Relaxed structures from a DFT study of Ge on Ga's site at the intrinsic stacking fault on (111) in GaP (F-43m)

They can include metastable forms, forms that only their symmetry keeps from distorting, and reference structures, such as a clean host or a free molecule. Many lattices were held, and may come from another functional. Learned potentials proposed many of the starting structures, and made any amorphous part.

A periodic cell with the fault and a point defect at one site (95 Ga, 1 Ge and 96 P atoms, charge +1), relaxed in r2SCAN:
192
Lattice="11.5961 -6.695 0 0 13.3901 0 0 0 25.2799" pbc="T T T"
P 0.007 0.004 2.344
P 3.859 0.004 2.344
P 1.933 3.34 2.343
P 5.798 -3.348 2.354
P 9.662 -3.346 2.355
P 7.732 0.001 2.354
P 5.8 3.349 2.355
P 9.665 3.347 2.354
P 0 6.695 2.354
P 3.867 6.695 2.354
P 7.731 6.696 2.354
P 1.933 10.041 2.355
Ga 7.73 -4.463 3.147
Ga 11.594 -4.461 3.143
Ga 5.798 -1.114 3.139
Ga 9.663 -1.115 3.147
Ga 3.869 2.234 3.143
Ga 7.733 2.232 3.147
Ga 1.934 5.578 3.138
Ga 5.8 5.581 3.147
Ga 9.665 5.58 3.139
Ga 0 8.926 3.147
Ga 3.866 8.926 3.147
Ga 1.934 12.272 3.143
P 7.731 -4.462 5.509
P 1.934 -1.114 5.506
P 5.796 -1.113 5.503
P 9.664 -1.115 5.509
P 0.001 2.232 5.506
P 3.866 2.232 5.506
P 7.732 2.233 5.509
P 1.934 5.577 5.502
P 5.8 5.58 5.509
P 9.667 5.582 5.503
P 0.001 8.927 5.509
P 3.866 8.927 5.509
Ga 9.665 -5.578 6.296
Ga 3.866 -2.231 6.296
Ga 7.73 -2.23 6.294
Ga 1.934 1.117 6.296
Ga 5.799 1.117 6.295
Ga 9.664 1.117 6.298
Ga 0.001 4.464 6.295
Ga 3.867 4.464 6.295
Ga 7.734 4.465 6.295
Ga 1.934 7.81 6.295
Ga 5.799 7.812 6.298
Ga 0.001 11.159 6.296
P 9.665 -5.579 8.66
P 3.866 -2.231 8.66
P 7.731 -2.23 8.659
P 1.934 1.117 8.66
P 5.799 1.117 8.66
P 9.664 1.117 8.662
P 0.001 4.464 8.66
P 3.866 4.464 8.66
P 7.733 4.465 8.659
P 1.934 7.811 8.659
P 5.799 7.812 8.662
P 0.001 11.159 8.66
Ga 5.799 -3.346 9.453
Ga 9.664 -3.346 9.451
Ga 0.001 0.001 9.452
Ga 3.866 0.001 9.452
Ga 7.732 0.001 9.453
Ga 1.934 3.348 9.452
Ga 5.8 3.349 9.451
Ga 9.664 3.349 9.453
Ga 0.001 6.696 9.453
Ga 3.866 6.696 9.453
Ga 7.732 6.696 9.453
Ga 1.934 10.043 9.451
P 5.8 -3.347 11.832
P 9.665 -3.348 11.83
P 0 0 11.831
P 3.866 0 11.83
P 7.732 -0.001 11.832
P 1.933 3.348 11.83
P 5.798 3.348 11.83
P 9.663 3.348 11.832
P 0.002 6.696 11.832
P 3.865 6.696 11.832
P 7.731 6.694 11.832
P 1.933 10.043 11.83
Ga 9.663 -5.579 12.622
Ga 3.866 -2.232 12.622
Ga 7.733 -2.233 12.625
Ga 1.933 1.116 12.619
Ga 5.799 1.116 12.622
Ga 9.664 1.116 12.622
Ga 0 4.464 12.622
Ga 3.866 4.464 12.622
Ga 7.729 4.463 12.625
Ga 1.933 7.813 12.625
Ga 5.799 7.811 12.622
Ga 0 11.158 12.622
P 3.867 -2.233 15.003
P 7.735 -2.234 15.007
P 1.933 1.116 15
P 5.8 1.115 15.003
P 9.664 1.116 15.003
P 0 4.465 15.003
P 3.866 4.465 15.003
P 7.727 4.461 15.007
P 1.933 7.815 15.007
P 5.798 7.81 15.003
P 9.662 7.81 15.003
P -0.001 11.157 15.004
Ga 9.669 -3.351 15.793
Ga 5.801 -3.349 15.789
Ga -0.001 -0.001 15.779
Ga 3.867 -0.001 15.779
Ga 7.733 -0.002 15.789
Ga 1.933 3.349 15.779
Ga 5.794 3.344 15.793
Ga 9.661 3.346 15.789
Ga 0.001 6.697 15.789
Ga 3.865 6.697 15.789
Ga 7.729 6.693 15.789
Ga 1.933 10.048 15.794
P 5.802 -3.35 18.159
P 9.668 -3.351 18.171
P 3.872 -0.005 18.153
P 7.734 -0.004 18.159
P 5.793 3.344 18.171
P 9.659 3.344 18.159
P 1.933 3.355 18.153
P 0 6.699 18.159
P 3.865 6.699 18.16
P 7.727 6.692 18.16
P 11.589 6.69 18.153
P 1.932 10.048 18.171
Ga 1.933 -1.101 18.922
Ga 5.806 -1.121 18.942
Ga 9.668 -1.116 18.947
Ga 0.013 2.223 18.922
Ga 3.852 2.223 18.922
Ga 7.729 2.226 18.947
Ga 11.593 2.235 18.947
Ga 1.933 5.588 18.942
Ga 5.793 5.579 18.947
Ga 9.655 5.573 18.942
Ga 3.869 8.93 18.947
Ga 7.732 8.921 18.947
P 7.74 -4.468 21.316
P 1.932 -1.101 21.322
P 5.808 -1.122 21.313
P 9.671 -1.124 21.316
P 0.013 2.223 21.322
P 3.852 2.223 21.323
P 7.721 2.227 21.316
P 1.933 5.59 21.312
P 5.791 5.572 21.316
P 9.653 5.572 21.312
P 0.002 8.935 21.316
P 3.863 8.936 21.316
Ga 3.892 -2.231 22.125
Ga 7.74 -2.238 22.115
Ge 1.933 1.115 22.109
Ga 5.81 1.091 22.125
Ga 9.663 1.115 22.113
Ga 0.015 4.485 22.125
Ga 3.851 4.485 22.125
Ga 7.721 4.457 22.115
Ga 11.57 4.464 22.125
Ga 1.933 7.821 22.115
Ga 5.798 7.81 22.113
Ga 9.651 7.786 22.125
P 7.731 -2.232 24.477
P 11.59 -2.227 24.481
P 1.933 1.115 24.459
P 5.806 1.118 24.481
P 9.664 1.115 24.475
P 3.872 4.468 24.481
P 7.731 4.463 24.477
P 11.595 4.455 24.481
P 1.933 7.811 24.477
P 5.798 7.811 24.475
P 9.656 7.813 24.481
P 3.867 11.151 24.481
Ga 5.805 -3.352 25.274
Ga 9.659 -3.345 25.276
Ga 3.891 -0.015 25.263
Ga 7.739 -0.004 25.274
Ga 9.657 3.342 25.274
Ga 1.933 3.376 25.263
Ga 5.803 3.35 25.276
Ga 0 6.703 25.274
Ga 3.866 6.703 25.274
Ga 7.723 6.691 25.274
Ga 11.571 6.68 25.263
Ga 1.933 10.037 25.276

A periodic cell with the fault and a point defect at one site (95 Ga, 1 Ge and 96 P atoms, charge +1), relaxed in r2SCAN:
192
Lattice="11.5961 -6.695 0 0 13.3901 0 0 0 25.2799" pbc="T T T"
Ga 9.676 -3.323 0.002
Ga 3.877 -0.022 0.002
Ga 1.917 3.373 0.002
Ga 9.635 3.35 0.002
Ga 7.717 6.673 0.001
Ga 1.959 10.045 0.002
P 11.594 -6.693 2.334
P 5.796 -3.346 2.353
P 9.656 -3.341 2.357
P 3.87 0.004 2.357
P 7.729 0.002 2.351
P 11.594 0.002 2.353
P 5.795 3.349 2.353
P 9.66 3.342 2.357
P 1.936 3.354 2.357
P 3.863 6.697 2.351
P 7.721 6.699 2.357
P 1.932 10.037 2.357
Ga 11.594 -4.433 3.139
Ga 1.956 -1.128 3.139
Ga 9.637 5.567 3.139
Ga 7.724 -4.459 3.152
Ga 5.804 -1.118 3.15
Ga 9.661 -1.105 3.15
Ga 3.868 2.236 3.152
Ga 7.722 2.229 3.15
Ga 11.594 2.228 3.152
Ga 1.931 5.589 3.15
Ga 5.789 5.577 3.15
Ga 3.87 8.924 3.15
P 7.728 -4.461 5.511
P 11.595 -4.47 5.5
P 1.925 -1.111 5.5
P 5.797 -1.114 5.51
P 9.661 -1.115 5.51
P 3.865 2.234 5.511
P 7.73 2.232 5.51
P 11.595 2.231 5.511
P 1.932 5.58 5.51
P 5.797 5.581 5.51
P 9.669 5.584 5.5
P 3.863 8.927 5.51
Ga 9.66 -5.577 6.299
Ga 3.863 -2.23 6.295
Ga 7.729 -2.23 6.303
Ga 1.934 1.118 6.299
Ga 5.798 1.117 6.303
Ga 9.662 1.116 6.303
Ga -0.001 4.463 6.295
Ga 3.865 4.465 6.303
Ga 7.731 4.465 6.295
Ga 1.932 7.811 6.303
Ga 5.796 7.812 6.302
Ga -0.001 11.157 6.299
P 9.664 -5.579 8.661
P 3.863 -2.23 8.658
P 7.73 -2.231 8.663
P 1.932 1.116 8.661
P 5.799 1.116 8.663
P 9.664 1.116 8.663
P 0 4.46 8.658
P 3.866 4.464 8.663
P 7.734 4.465 8.658
P 1.933 7.811 8.663
P 5.798 7.811 8.663
P 0 11.159 8.661
Ga 5.796 -3.346 9.455
Ga 9.664 -3.347 9.456
Ga 0 0 9.457
Ga 3.865 0.001 9.456
Ga 7.731 0 9.458
Ga 1.933 3.348 9.456
Ga 5.8 3.349 9.455
Ga 9.664 3.348 9.456
Ga 0 6.693 9.455
Ga 3.866 6.695 9.458
Ga 7.731 6.696 9.456
Ga 1.933 10.043 9.456
P 5.798 -3.347 11.831
P 9.665 -3.348 11.832
P 0.001 -0.001 11.833
P 3.867 -0.001 11.832
P 7.732 0 11.833
P 1.934 3.347 11.832
P 5.801 3.348 11.831
P 9.665 3.347 11.832
P 0.001 6.693 11.831
P 3.867 6.694 11.833
P 7.732 6.694 11.832
P 1.934 10.042 11.832
Ga 9.664 -5.58 12.626
Ga 3.866 -2.232 12.628
Ga 7.731 -2.233 12.625
Ga 1.934 1.115 12.626
Ga 5.799 1.116 12.625
Ga 9.665 1.115 12.625
Ga 0.001 4.462 12.628
Ga 3.867 4.462 12.625
Ga 7.732 4.463 12.628
Ga 1.933 7.81 12.625
Ga 5.799 7.811 12.625
Ga 0.001 11.157 12.626
P 9.665 -5.579 15.004
P 3.868 -2.233 15.006
P 7.733 -2.232 15.003
P 1.935 1.116 15.004
P 5.8 1.116 15.004
P 9.665 1.115 15.004
P 0.002 4.464 15.007
P 3.867 4.463 15.003
P 7.731 4.462 15.006
P 1.934 7.81 15.004
P 5.8 7.811 15.003
P 0.002 11.157 15.004
Ga 5.802 -3.349 15.793
Ga 9.665 -3.347 15.79
Ga 0.002 0 15.788
Ga 3.868 0 15.791
Ga 7.733 0 15.79
Ga 1.935 3.348 15.791
Ga 5.798 3.346 15.793
Ga 9.665 3.347 15.791
Ga 0.002 6.697 15.793
Ga 3.867 6.695 15.79
Ga 7.732 6.695 15.79
Ga 1.935 10.042 15.791
P 5.803 -3.35 18.164
P 9.664 -3.345 18.161
P 0.001 0 18.158
P 3.869 0 18.161
P 7.732 0 18.159
P 1.934 3.35 18.161
P 5.795 3.345 18.164
P 9.663 3.346 18.161
P 0.001 6.7 18.164
P 3.866 6.695 18.159
P 7.73 6.695 18.161
P 1.935 10.041 18.161
Ga 7.737 -4.466 18.948
Ga 1.935 -1.116 18.934
Ga 5.802 -1.117 18.943
Ga 9.665 -1.113 18.943
Ga 0.001 2.234 18.934
Ga 3.862 2.229 18.949
Ga 7.729 2.231 18.944
Ga 1.934 5.582 18.944
Ga 5.797 5.578 18.943
Ga 9.663 5.579 18.934
Ga 0.001 8.933 18.949
Ga 3.869 8.926 18.943
P 7.736 -4.465 21.327
P 1.939 -1.119 21.31
P 5.802 -1.117 21.315
P 9.663 -1.11 21.315
P -0.001 2.241 21.31
P 3.86 2.23 21.328
P 7.726 2.231 21.315
P 1.932 5.585 21.315
P 5.794 5.578 21.315
P 9.656 5.576 21.31
P 0 8.934 21.327
P 3.869 8.926 21.315
Ga 9.677 -5.586 22.079
Ga 3.873 -2.235 22.098
Ga 7.736 -2.229 22.102
Ga 1.919 1.109 22.079
Ga 5.796 1.112 22.103
Ga 9.66 1.121 22.103
Ga 0 4.475 22.098
Ga 3.86 4.466 22.103
Ga 7.722 4.46 22.098
Ga 1.936 7.816 22.103
Ga 5.799 7.807 22.102
Ga 0 11.176 22.079
P 9.675 -5.585 24.479
P 3.874 -2.236 24.468
P 7.737 -2.236 24.472
P 11.594 -2.218 24.469
P 1.919 1.111 24.479
P 5.787 1.115 24.472
P 9.664 1.127 24.472
P 3.856 4.459 24.472
P 7.719 4.46 24.469
P 11.595 4.479 24.479
P 1.929 7.822 24.472
P 5.806 7.81 24.472
Ga 5.806 -3.351 25.271
Ge 0 0.002 25.265
Ga 7.729 0.002 25.269
Ga 11.595 0.013 25.271
Ga 5.787 3.344 25.271
Ga 3.864 6.697 25.269
